Relaxed surfaces of CuGeMn4 (P4/mmm)

Miller indices refer to the conventional cell with roughly a = 3.1 Å, c = 8.2 Å. A slab's termination, or an adsorbate's site, needn't be the most stable one. Unless it was free, the lattice is the bulk crystal's, which may come from another functional.

A (001) slab (4 Cu, 4 Ge and 16 Mn atoms, net moment 1.2 μB), relaxed in r2SCAN with the first 10 atoms held:
24
Lattice="4.5802 0 0 0 4.5802 0 0 0 30.3937" pbc="T T F"
Mn 2.29 0 12.457
Mn 0 2.29 12.457
Mn 0 0 13.803
Mn 2.29 2.29 13.803
Ge 2.29 0 15.197
Ge 0 2.29 15.197
Mn 0 0 16.591
Mn 2.29 2.29 16.591
Mn 2.29 0 17.936
Mn 0 2.29 17.936
Ge 2.29 0 7.269
Mn 0 0 8.365
Mn 2.29 2.29 8.365
Mn 0 2.29 9.799
Mn 2.29 0 9.882
Cu 0 0 11.158
Cu 2.29 2.29 11.158
Cu 0 0 19.236
Cu 2.29 2.29 19.236
Mn 0 2.29 20.512
Mn 2.29 0 20.595
Mn 0 0 22.029
Mn 2.29 2.29 22.029
Ge 0 2.29 23.125

A (103) slab (12 Cu, 12 Ge and 48 Mn atoms), relaxed in r2SCAN:
72
Lattice="3.2387 0 0 0 25.2441 0 0 0 24.6995" pbc="T T F"
Mn 0 1.664 6.984
Ge 1.619 3.75 6.961
Mn 0 14.286 6.984
Ge 1.619 16.372 6.961
Mn 1.619 11.977 7.069
Mn 1.619 24.599 7.069
Mn 0 5.736 7.235
Mn 1.619 7.916 7.188
Mn 0 18.358 7.235
Mn 1.619 20.538 7.188
Cu 0 9.956 7.376
Cu 0 22.578 7.376
Ge 1.619 1.342 9.2
Mn 0 3.443 9.234
Cu 0 7.604 9.23
Mn 0 11.833 9.205
Ge 1.619 13.964 9.2
Mn 0 16.065 9.234
Cu 0 20.226 9.23
Mn 0 24.455 9.205
Mn 1.619 5.529 9.294
Mn 1.619 9.686 9.259
Mn 1.619 18.151 9.294
Mn 1.619 22.308 9.259
Mn 1.619 3.074 11.342
Cu 0 5.126 11.32
Mn 1.619 7.197 11.266
Mn 0 9.293 11.304
Ge 1.619 11.455 11.311
Mn 1.619 15.696 11.342
Cu 0 17.748 11.32
Mn 1.619 19.819 11.266
Mn 0 21.915 11.304
Ge 1.619 24.077 11.311
Mn 0 0.973 11.351
Mn 0 13.595 11.351
Mn 0 6.82 13.349
Mn 0 19.442 13.349
Mn 1.619 0.596 13.433
Cu 0 2.666 13.379
Mn 1.619 4.719 13.357
Ge 1.619 8.96 13.388
Mn 0 11.122 13.396
Mn 1.619 13.218 13.433
Cu 0 15.288 13.379
Mn 1.619 17.341 13.357
Ge 1.619 21.582 13.388
Mn 0 23.744 13.396
Mn 1.619 2.264 15.406
Mn 1.619 10.729 15.441
Mn 1.619 14.886 15.406
Mn 1.619 23.351 15.441
Cu 0 0.188 15.47
Mn 0 4.349 15.466
Ge 1.619 6.451 15.499
Mn 0 8.581 15.495
Cu 0 12.81 15.47
Mn 0 16.971 15.466
Ge 1.619 19.073 15.499
Mn 0 21.204 15.495
Cu 0 10.458 17.324
Cu 0 23.08 17.324
Mn 0 2.056 17.465
Mn 1.619 12.499 17.512
Mn 0 14.678 17.465
Mn 1.619 25.121 17.512
Mn 1.619 8.437 17.63
Mn 1.619 21.059 17.63
Ge 1.619 4.043 17.739
Mn 0 6.129 17.715
Ge 1.619 16.665 17.739
Mn 0 18.751 17.715
